La4Co2ZnCd2 (Pm)

This crystal was derived from La4Co2Zn3 (P2/m; itself a constructed crystal) by replacing 66.7% of the Zn by Cd in an ordered pattern.

Method
The geometry is from r2SCAN (VASP, 450 eV cutoff) under symmetry constraints. Values from PBEsol (VASP) follow a separate relaxation.

Computing times, on virtual CPUs of a shared AMD EPYC server
Method | k-points | One run
r2SCAN (VASP) | 5×8×4 | 3 min on 16 CPUs
PBEsol (VASP) | 5×8×4 | 2.1 min on 6 CPUs
MS1 (VASP) | 5×8×4 | 10 min on 4 CPUs
One run is the wall time to compute the 9-atom cell from scratch, at fixed geometry with those k-points, plus any analysis of its bands, orbitals and charges, which differs between methods.

The properties listed below are for a state with no moment on Co. The density of states is a broadened average over interpolated bands, and can be 20% or more from the value at the Fermi level itself. The k-mesh alone can make changes of about 3% in the density of states, so its trend here is hardly resolved.

Structure
{"space_group": "Pm (No. 6)", "abc_angstrom": [7.548, 3.856, 8.142], "angles": [90, 109.29, 90], "sites": [["Co", "1b", 0.3648, 0.5, 0.8928], ["Co", "1b", 0.647, 0.5, 0.111], ["Cd", "1b", 0.0016, 0.5, 0.0089], ["Cd", "1b", 0.3003, 0.5, 0.5013], ["Zn", "1b", 0.6915, 0.5, 0.4844], ["La", "1a", 0.0947, 0, 0.7218], ["La", "1a", 0.8931, 0, 0.2862], ["La", "1a", 0.3996, 0, 0.1968], ["La", "1a", 0.6074, 0, 0.797]]}

Properties
Property | Method and value
Formation energy (eV/atom) | r2SCAN gives −0.201, PBEsol gives −0.231
Volume per atom (Å³) | r2SCAN gives 24.86, PBEsol gives 23.64
Density of states within 0.4 eV of E_F (states/eV per atom) | r2SCAN gives 0.83, PBEsol gives 0.89

It has no band gap in r2SCAN, and the states at the Fermi level are mainly Co d and La d. r2SCAN in the program GPAW has no result, as it didn't converge within the allowed steps. PBEsol in the program GPAW has no result, as it didn't converge within the allowed steps.

Stability
At 0 K, the machine-learned potential MACE-MPA-0 finds no imaginary vibration in a supercell of 18 atoms.